Relaxed structures from a DFT study of C on N's site next to P on Si's site in Si2N2O (Cmc21)

They can include metastable forms, forms that only their symmetry keeps from distorting, and reference structures, such as a clean host or a free molecule. Many lattices were held, and may come from another functional. Learned potentials proposed many of the starting structures, and made any amorphous part.

A supercell with the defect (1 C, 63 N, 32 O, 1 P and 63 Si atoms), relaxed in r2SCAN:
160
Lattice="4.4423 8.2515 -9.7118 -4.4423 -8.2515 -9.7118 -13.327 -2.7505 0" pbc="T T T"
N -1.874 -0.681 -18.665
P -11.749 -3.562 -17.007
Si -10.457 -0.847 -17.022
Si -7.317 -0.835 -17.004
Si -1.538 -0.804 -16.983
O -8.891 -1.178 -16.758
O -13.272 -3.836 -16.597
N -11.389 -2.116 -16.233
N -6.384 -2.067 -16.247
N -2.449 -2.061 -16.242
N -6.959 0.678 -16.25
N -1.939 0.697 -16.242
Si -10.473 -4.664 -14.561
Si -7.311 -4.67 -14.578
Si -6.011 -1.926 -14.575
Si -2.857 -1.92 -14.571
Si -10.46 0.815 -14.57
Si -7.313 0.822 -14.572
Si -1.581 0.838 -14.563
Si -11.769 -1.93 -14.545
O -8.895 -4.338 -14.374
O -4.434 -1.604 -14.345
O -8.888 1.139 -14.326
O -0.006 1.168 -14.321
N -10.828 -6.179 -13.822
N -11.397 -3.435 -13.798
N -6.389 -3.433 -13.815
N -2.492 -3.428 -13.815
N -10.825 -0.696 -13.813
N -6.937 -0.688 -13.819
N -1.942 -0.674 -13.81
N -6.384 2.061 -13.823
N -2.505 2.075 -13.813
Si -10.464 -6.327 -12.142
Si -7.319 -6.331 -12.144
Si -11.764 -3.579 -12.123
Si -6.013 -3.585 -12.142
Si -2.868 -3.577 -12.142
Si -10.45 -0.834 -12.136
Si -7.306 -0.834 -12.145
Si -1.579 -0.824 -12.134
Si -6.01 1.921 -12.148
Si -2.87 1.926 -12.137
Si -1.563 4.674 -12.141
Si 1.583 4.671 -12.136
O -8.893 -6.651 -11.897
O -13.335 -3.907 -11.88
O -4.44 -3.912 -11.903
O -8.879 -1.168 -11.898
O -4.438 1.584 -11.899
O 0.009 4.346 -11.893
N -15.255 -7.559 -11.391
N -11.389 -7.568 -11.39
N -10.833 -4.82 -11.383
N -6.947 -4.822 -11.388
N -11.387 -2.067 -11.38
N -6.379 -2.074 -11.389
N -2.511 -2.063 -11.386
N -10.815 0.678 -11.385
N -6.94 0.675 -11.395
N -1.938 0.688 -11.383
N -6.367 3.428 -11.401
N -2.488 3.434 -11.388
N 1.956 6.18 -11.383
Si -16.241 -10.15 -9.714
Si -14.896 -7.415 -9.715
Si -11.751 -7.425 -9.713
Si -6.016 -7.399 -9.72
Si -10.461 -4.672 -9.708
Si -7.324 -4.675 -9.714
Si -11.754 -1.919 -9.705
Si -6.016 -1.934 -9.714
Si -2.874 -1.921 -9.71
Si -10.44 0.827 -9.711
Si -7.298 0.814 -9.72
Si -1.572 0.829 -9.707
Si -6.015 3.571 -9.711
Si -2.86 3.58 -9.714
Si -1.546 6.333 -9.714
Si 1.604 6.337 -9.707
O -13.321 -7.095 -9.459
O -4.476 -6.947 -9.516
O -8.892 -4.325 -9.471
O -4.446 -1.598 -9.457
O -8.869 1.152 -9.462
O 0 1.159 -9.459
O -4.427 3.89 -9.478
O 0.029 6.673 -9.457
N -15.282 -8.912 -8.964
N -11.376 -8.938 -8.963
N -10.819 -6.186 -8.958
N -6.991 -6.194 -8.961
N -11.394 -3.434 -8.956
N -6.382 -3.445 -8.961
N -2.498 -3.428 -8.957
N -10.819 -0.682 -8.955
N -6.953 -0.701 -8.964
N -1.944 -0.683 -8.957
N -6.334 2.022 -8.977
N -2.501 2.066 -8.953
N -1.915 4.817 -8.965
N 1.964 4.823 -8.958
C -7.028 4.795 -8.918
Si -10.465 -6.331 -7.28
Si -7.33 -6.325 -7.283
Si -11.761 -3.575 -7.28
Si -6.017 -3.581 -7.287
Si -2.872 -3.593 -7.287
Si -10.454 -0.828 -7.279
Si -7.311 -0.829 -7.288
Si -1.581 -0.832 -7.282
Si -6.027 1.93 -7.303
Si -2.872 1.934 -7.281
Si -1.552 4.679 -7.289
Si 1.598 4.683 -7.285
O -8.896 -6.661 -7.009
O -13.334 -3.896 -7.029
O -4.446 -3.913 -7.037
O -8.882 -1.154 -7.026
O -4.455 1.676 -6.992
O 0.024 4.379 -7.03
N -15.288 -7.603 -6.528
N -10.835 -4.818 -6.53
N -6.954 -4.814 -6.532
N -11.386 -2.065 -6.528
N -6.379 -2.066 -6.534
N -2.495 -2.085 -6.529
N -10.816 0.686 -6.53
N -6.942 0.69 -6.536
N -1.969 0.675 -6.529
N -2.469 3.436 -6.531
N -6.459 3.465 -6.535
Si -10.465 -4.672 -4.854
Si -7.32 -4.667 -4.856
Si -11.76 -1.923 -4.852
Si -6.01 -1.924 -4.859
Si -2.865 -1.932 -4.855
Si -10.454 0.827 -4.855
Si -7.311 0.825 -4.86
Si -1.581 0.826 -4.859
O -8.891 -4.343 -4.609
O -4.437 -1.603 -4.61
O -8.88 1.156 -4.608
O -0.009 1.16 -4.621
N -11.391 -3.432 -4.099
N -6.384 -3.432 -4.103
N -2.496 -3.442 -4.101
N -10.827 -0.68 -4.104
N -6.935 -0.681 -4.105
N -1.941 -0.687 -4.104
N -2.512 2.069 -4.107
Si -11.747 -3.575 -2.415
Si -10.457 -0.827 -2.428
Si -7.309 -0.831 -2.429
Si -1.565 -0.829 -2.43
O -13.324 -3.902 -2.183
O -8.881 -1.16 -2.188
N -11.399 -2.051 -1.682
N -6.365 -2.062 -1.676
N -1.962 0.674 -1.676
